Relaxed structures from a DFT study of a free-standing (001) film of 6 cation layers cut from β (C2/m) Ga2O3; indexed on a 12.2 × 3.0 × 5.8 Å cell, 2×1 cell, with 1 H2O taken up on each face per 37 Å² cell

They can include metastable forms, forms that only their symmetry keeps from distorting, and reference structures, such as a clean host or a free molecule. Many lattices were held, and may come from another functional. Learned potentials proposed many of the starting structures, and made any amorphous part.

A film (24 Ga, 4 H and 38 O atoms), relaxed in r2SCAN+rVV10:
66
Lattice="6.0842 0 0 1.521 6.1232 0 0 0 31.4" pbc="T T F"
H 3.035 4.005 6.998
O 6.073 1.471 7.208
H 6.049 2.92 7.431
O 6.075 3.869 7.848
O 3.05 3.587 7.865
Ga 1.354 0.837 8.347
Ga 4.71 0.804 8.344
O 4.536 6.099 8.287
Ga 4.576 4.097 9.018
O 1.534 5.824 8.969
Ga 1.492 3.985 9.062
O 1.514 2.143 9.711
O 4.569 2.133 9.692
O 3.1 4.191 10.397
O 6.031 4.199 10.449
Ga 3.06 2.292 11.08
Ga 6.067 2.308 11.118
O 3.038 0.377 11.347
O 6.089 0.418 11.535
Ga 3.042 5.517 11.72
Ga 6.084 5.538 11.742
O 1.534 2.686 12.246
O 4.551 2.651 12.273
O 3.049 5.038 13.495
O 6.078 5.04 13.506
Ga 1.522 2.199 14.021
Ga 4.561 2.184 14.044
O 3.036 1.185 14.299
O 6.09 1.201 14.346
Ga 1.525 5.412 14.651
Ga 4.56 5.406 14.663
O 1.522 3.523 15.344
O 4.562 3.516 15.352
O 6.086 5.581 16.048
O 3.041 5.574 16.057
Ga 3.039 3.684 16.749
Ga 6.088 3.691 16.737
O 3.036 1.772 17.054
O 6.091 1.788 17.101
Ga 1.52 0.774 17.38
Ga 4.565 0.79 17.356
O 1.515 4.059 17.905
O 4.57 4.055 17.895
O 4.577 0.322 19.127
O 1.51 0.286 19.154
Ga 1.522 3.579 19.679
Ga 4.563 3.556 19.659
O 3.037 2.554 19.865
O 6.089 2.595 20.053
Ga 3.061 0.665 20.282
Ga 6.068 0.68 20.32
O 1.465 4.904 21.002
O 4.618 4.896 20.951
O 1.53 0.828 21.689
O 4.56 0.838 21.708
Ga 3.074 5.11 22.338
O 3.032 3.271 22.431
Ga 6.074 4.997 22.382
Ga 1.691 2.134 23.053
Ga 4.419 2.167 23.055
O 6.114 2.995 23.113
O 1.516 5.508 23.535
O 4.576 5.225 23.552
H 3.081 0.05 23.969
O 3.056 1.5 24.192
H 1.531 5.089 24.402
